Relaxed structures: I4/mcm SrS2(001) on P63mc CdS(10-10)

3 cells of SrS2(001) on 4 of CdS(10-10), with [1-10] along [1-210]; the film is strained by +4.4% and −3.9% in the plane and −0.1% along its normal. The learned potential PET-MAD placed the film on the substrate, for up to three pairs of terminations. DFT then relaxed up to 6 Å on each side of the interface, with the rest of the substrate held and the rest of the film rigid, and the same atoms of each slab alone.

The interface (48 Cd, 108 S and 30 Sr atoms), relaxed in r2SCAN+rVV10:
186
Lattice="-8.2985 0 0 -4.1492 -13.5215 0 0 0 53.76" pbc="T T F"
S -10.373 -9.503 7.039
S -6.224 -9.503 7.039
S -6.224 -2.742 7.039
S -2.075 -2.742 7.039
Cd -10.37 -7.217 7.791
Cd -6.221 -7.217 7.791
Cd -6.221 -0.456 7.791
Cd -2.071 -0.456 7.791
Cd -8.298 -10.157 8.279
Cd -4.149 -10.157 8.279
Cd -8.298 -3.396 8.279
Cd -4.149 -3.396 8.279
S -8.297 -12.747 8.428
S -4.147 -12.747 8.428
S -8.297 -5.986 8.428
S -4.147 -5.986 8.428
S -8.298 -9.345 10.744
S -4.149 -9.345 10.744
S -8.298 -2.584 10.744
S -4.149 -2.584 10.744
Cd -8.298 -6.808 10.847
Cd -4.149 -6.808 10.847
Cd -8.298 -0.048 10.847
Cd -4.149 -0.048 10.847
S -10.373 -12.679 11.971
S -6.224 -12.679 11.971
Cd -10.373 -10.138 11.971
Cd -6.224 -10.138 11.971
S -6.224 -5.918 11.971
S -2.075 -5.918 11.971
Cd -6.224 -3.378 11.971
Cd -2.075 -3.378 11.971
Cd -10.373 -13.519 14.367
Cd -6.224 -13.519 14.367
S -10.373 -9.299 14.367
S -6.224 -9.299 14.367
Cd -6.224 -6.758 14.367
Cd -2.075 -6.758 14.367
S -6.224 -2.538 14.367
S -2.075 -2.538 14.367
S -8.298 -12.679 15.564
S -4.149 -12.679 15.564
Cd -8.299 -10.138 15.564
Cd -4.149 -10.138 15.564
S -8.298 -5.918 15.564
S -4.149 -5.918 15.564
Cd -8.299 -3.378 15.564
Cd -4.149 -3.378 15.564
Cd -8.299 -13.519 17.96
Cd -4.149 -13.519 17.96
S -8.299 -9.299 17.96
S -4.149 -9.299 17.96
Cd -8.299 -6.758 17.96
Cd -4.149 -6.758 17.96
S -8.298 -2.538 17.96
S -4.149 -2.538 17.96
S -10.373 -12.679 19.158
S -6.224 -12.679 19.158
Cd -10.373 -10.138 19.158
Cd -6.224 -10.138 19.158
S -6.224 -5.918 19.158
S -2.075 -5.918 19.158
Cd -6.224 -3.378 19.158
Cd -2.075 -3.378 19.158
Cd -10.373 -13.519 21.553
Cd -6.224 -13.519 21.553
S -10.373 -9.299 21.553
S -6.224 -9.299 21.553
Cd -6.224 -6.758 21.553
Cd -2.075 -6.758 21.553
S -6.224 -2.538 21.553
S -2.075 -2.538 21.553
Cd -4.156 -3.554 22.515
S -8.294 -12.605 22.659
Cd -8.298 -10.077 22.727
Cd -4.151 -10.141 22.745
S -4.161 -12.695 22.806
S -8.323 -5.957 22.849
S -4.137 -6.035 22.779
Cd -8.298 -3.408 22.772
S -3.982 -2.475 24.75
Cd -8.235 -13.496 25.001
S -8.41 -9.271 25.111
S -4.129 -9.342 25.177
Cd -4.122 -6.769 25.233
S -8.243 -2.517 25.196
Cd -4.294 -13.464 25.26
Cd -8.415 -6.66 25.378
Cd -10.349 -10.584 26.03
Cd -2.109 -3.442 26.033
Cd -5.949 -3.2 26.047
Cd -6.298 -10.24 26.148
S -6.172 -5.697 26.188
S -10.303 -13.107 26.328
S -6.403 -12.734 26.537
S -2.264 -5.833 26.721
S -4.249 -11.722 28.244
S -8.317 -7.219 28.163
S -6.7 -8.541 28.301
S -2.836 -2.431 28.33
S -4.885 -2.854 28.502
S -10.782 -10.683 28.622
Sr -5.737 -5.739 29.112
Sr -5.579 -0.067 29.45
Sr -1.506 -4.792 29.736
Sr -1.421 -0.27 29.862
Sr -4.848 -9.585 30.043
Sr -9.056 -9.172 30.078
S -4.276 -7.086 31.608
S -8.634 -2.53 31.571
S -6.535 -2.231 31.584
S -8.385 -11.602 31.663
S -2.165 -6.993 31.672
S -7.416 -5.779 31.682
S -3.447 -1.449 31.739
S -11.467 -12.666 31.782
S -6.282 -11.525 31.776
S -3.337 -3.56 31.788
S -7.286 -7.874 31.934
S -11.463 -10.567 32.073
Sr -9.472 -9.241 33.649
Sr -5.323 -4.734 33.649
Sr -1.174 -0.226 33.649
Sr -5.324 -9.242 33.652
Sr -9.473 -4.735 33.652
Sr -5.324 -0.228 33.652
S -7.399 -12.551 35.556
S -10.494 -11.481 35.556
S -4.302 -11.507 35.557
S -7.395 -10.441 35.559
S -3.25 -8.044 35.556
S -8.451 -7 35.557
S -6.345 -6.973 35.556
S -3.246 -5.934 35.559
S -7.399 -3.537 35.556
S -4.302 -2.493 35.557
S -2.196 -2.466 35.556
S -7.395 -1.427 35.559
Sr -9.473 -9.242 37.465
Sr -5.323 -9.241 37.462
Sr -9.472 -4.734 37.462
Sr -5.324 -4.735 37.465
Sr -5.323 -0.226 37.462
Sr -1.175 -0.228 37.465
S -11.548 -12.551 39.369
S -8.451 -11.507 39.37
S -6.345 -11.481 39.368
S -3.246 -10.441 39.371
S -7.399 -8.044 39.369
S -4.302 -7 39.37
S -2.196 -6.973 39.368
S -7.395 -5.934 39.371
S -3.249 -3.537 39.369
S -8.451 -2.493 39.37
S -6.345 -2.466 39.368
S -3.246 -1.427 39.371
Sr -9.472 -9.241 41.274
Sr -5.324 -9.242 41.277
Sr -9.473 -4.735 41.277
Sr -5.323 -4.734 41.274
Sr -5.324 -0.228 41.277
Sr -1.174 -0.226 41.274
S -10.496 -11.488 43.127
S -4.296 -11.5 43.129
S -8.446 -6.993 43.129
S -6.346 -6.981 43.127
S -4.296 -2.486 43.129
S -2.197 -2.474 43.127
S -7.395 -12.549 43.235
S -7.402 -10.437 43.24
S -3.246 -8.042 43.235
S -3.252 -5.929 43.24
S -7.395 -3.535 43.235
S -7.402 -1.422 43.24
Sr -9.475 -9.24 45.092
Sr -5.323 -9.239 45.082
Sr -9.472 -4.732 45.082
Sr -5.325 -4.733 45.092
Sr -5.323 -0.225 45.082
Sr -1.176 -0.226 45.092
S -11.541 -12.534 46.733
S -3.257 -10.449 46.733
S -7.392 -8.027 46.733
S -7.407 -5.942 46.733
S -3.242 -3.52 46.733
S -3.257 -1.435 46.733

The strained slab of I4/mcm SrS2(001) alone (60 S and 30 Sr atoms), relaxed in r2SCAN+rVV10:
90
Lattice="-8.2985 0 0 -4.1492 -13.5215 0 0 0 32" pbc="T T F"
S -3.812 -12.191 6.731
S -7.96 -6.302 6.728
S -2.355 -2.49 6.711
S -10.573 -10.776 6.838
S -6.42 -7.713 6.84
S -4.453 -2.484 6.998
Sr -9.681 -13.481 8.213
Sr -4.741 -9.658 8.21
Sr -8.889 -8.835 8.208
Sr -5.53 -5.009 8.214
Sr -9.568 -4.578 8.459
Sr -1.269 -0.4 8.458
S -6.468 -2.487 10.017
S -6.316 -11.504 10.124
S -8.429 -11.345 10.091
S -4.278 -7.153 10.093
S -2.166 -6.993 10.126
S -3.353 -3.547 10.343
S -8.557 -2.49 10.327
S -3.355 -1.428 10.342
S -11.553 -12.662 10.412
S -7.405 -5.838 10.41
S -11.511 -10.562 10.497
S -7.358 -7.938 10.496
Sr -9.493 -9.25 12.193
Sr -5.345 -9.251 12.196
Sr -9.494 -4.744 12.196
Sr -5.344 -4.743 12.193
Sr -5.345 -0.237 12.196
Sr -1.195 -0.236 12.193
S -7.42 -12.561 14.1
S -10.515 -11.49 14.1
S -4.323 -11.517 14.101
S -7.416 -10.451 14.102
S -3.271 -8.053 14.1
S -8.472 -7.009 14.101
S -6.366 -6.983 14.1
S -3.267 -5.944 14.102
S -7.42 -3.546 14.1
S -4.323 -2.502 14.101
S -2.217 -2.476 14.1
S -7.416 -1.436 14.102
Sr -9.494 -9.251 16.009
Sr -5.344 -9.25 16.006
Sr -9.493 -4.743 16.006
Sr -5.345 -4.744 16.009
Sr -5.344 -0.236 16.006
Sr -1.196 -0.237 16.009
S -11.569 -12.561 17.913
S -8.472 -11.517 17.914
S -6.366 -11.49 17.912
S -3.267 -10.451 17.915
S -7.42 -8.053 17.913
S -4.323 -7.009 17.914
S -2.217 -6.983 17.912
S -7.416 -5.944 17.915
S -3.271 -3.546 17.913
S -8.472 -2.502 17.914
S -6.366 -2.476 17.912
S -3.267 -1.436 17.915
Sr -9.493 -9.25 19.818
Sr -5.345 -9.251 19.821
Sr -9.494 -4.744 19.821
Sr -5.344 -4.743 19.818
Sr -5.345 -0.237 19.821
Sr -1.195 -0.236 19.818
S -10.517 -11.498 21.671
S -4.317 -11.509 21.672
S -8.467 -7.002 21.672
S -6.367 -6.99 21.671
S -4.317 -2.495 21.672
S -2.218 -2.483 21.671
S -7.416 -12.559 21.779
S -7.423 -10.446 21.784
S -3.267 -8.051 21.779
S -3.273 -5.939 21.784
S -7.416 -3.544 21.779
S -7.423 -1.431 21.784
Sr -9.496 -9.25 23.636
Sr -5.344 -9.248 23.626
Sr -9.493 -4.741 23.626
Sr -5.346 -4.743 23.636
Sr -5.344 -0.234 23.626
Sr -1.197 -0.235 23.636
S -11.562 -12.543 25.277
S -3.279 -10.458 25.277
S -7.413 -8.036 25.277
S -7.428 -5.951 25.277
S -3.263 -3.529 25.277
S -3.279 -1.444 25.277
